Relaxed structures: F-43m CuBr(110) on F-43m ZnSe(110)

1 cell of CuBr(110) on 1 of ZnSe(110), with [1-10] along [1-10]; the film is strained by +0.4% and +0.4% in the plane and −0.4% along its normal. The learned potential PET-MAD placed the film on the substrate, for up to three pairs of terminations. DFT then relaxed up to 6 Å on each side of the interface, with the rest of the substrate held and the rest of the film rigid, and the same atoms of each slab alone.

The interface (12 Br, 12 Cu, 10 Se and 10 Zn atoms), relaxed in r2SCAN+rVV10:
44
Lattice="3.9914 0 0 0 5.6447 0 0 0 56" pbc="T T F"
Se 3.988 4.357 7.018
Zn 1.991 3.236 7.65
Zn 0.001 5.633 9.087
Se 1.995 1.408 9.188
Se 0.001 4.252 11.143
Zn 1.997 2.833 11.186
Zn 0 0 13.156
Se 1.996 1.411 13.156
Zn 1.996 2.822 15.152
Se 0 4.234 15.152
Zn 0 0 17.148
Se 1.996 1.411 17.148
Zn 1.996 2.822 19.143
Se 0 4.234 19.143
Zn 0.002 0.003 21.134
Se 1.998 1.412 21.135
Zn 1.999 2.815 23.142
Se 0.003 4.228 23.127
Zn 0.004 0.13 24.99
Se 2 1.467 25.157
Cu 2 2.896 26.989
Br 0.003 4.377 27.147
Cu 3.988 0.248 29.068
Br 1.991 1.635 29.113
Cu 1.982 3.082 31.077
Br 3.978 4.47 31.063
Cu 3.974 0.247 33.044
Br 1.976 1.645 33.045
Cu 1.978 3.069 35.023
Br 3.972 4.467 35.024
Cu 3.974 0.247 37.003
Br 1.976 1.645 37.004
Cu 1.978 3.069 38.982
Br 3.972 4.467 38.983
Cu 3.974 0.247 40.961
Br 1.976 1.645 40.962
Cu 1.978 3.069 42.941
Br 3.972 4.467 42.942
Br 1.981 1.473 44.767
Cu 3.979 0.114 45.173
Br 3.98 4.08 46.863
Cu 1.985 2.477 46.96
Cu 0 0.75 47.724
Br 1.994 1.272 48.987

The strained slab of F-43m CuBr(110) alone (12 Br and 12 Cu atoms), relaxed in r2SCAN+rVV10:
24
Lattice="3.9914 0 0 0 5.6447 0 0 0 35.84" pbc="T T F"
Br 0.003 4.107 6.919
Cu 2.001 3.551 8.167
Cu 0.054 5.288 8.96
Br 2.027 1.251 9.055
Cu 1.971 2.946 10.723
Br 3.976 4.295 11.156
Cu 3.967 0.249 12.978
Br 1.969 1.647 12.979
Cu 1.971 3.071 14.958
Br 3.965 4.469 14.959
Cu 3.967 0.249 16.937
Br 1.969 1.647 16.938
Cu 1.971 3.071 18.916
Br 3.965 4.469 18.917
Cu 3.967 0.249 20.896
Br 1.969 1.647 20.896
Cu 1.971 3.071 22.875
Br 3.965 4.469 22.876
Br 1.974 1.475 24.702
Cu 3.972 0.116 25.108
Br 3.973 4.081 26.797
Cu 1.978 2.479 26.894
Cu 3.984 0.752 27.658
Br 1.987 1.274 28.921
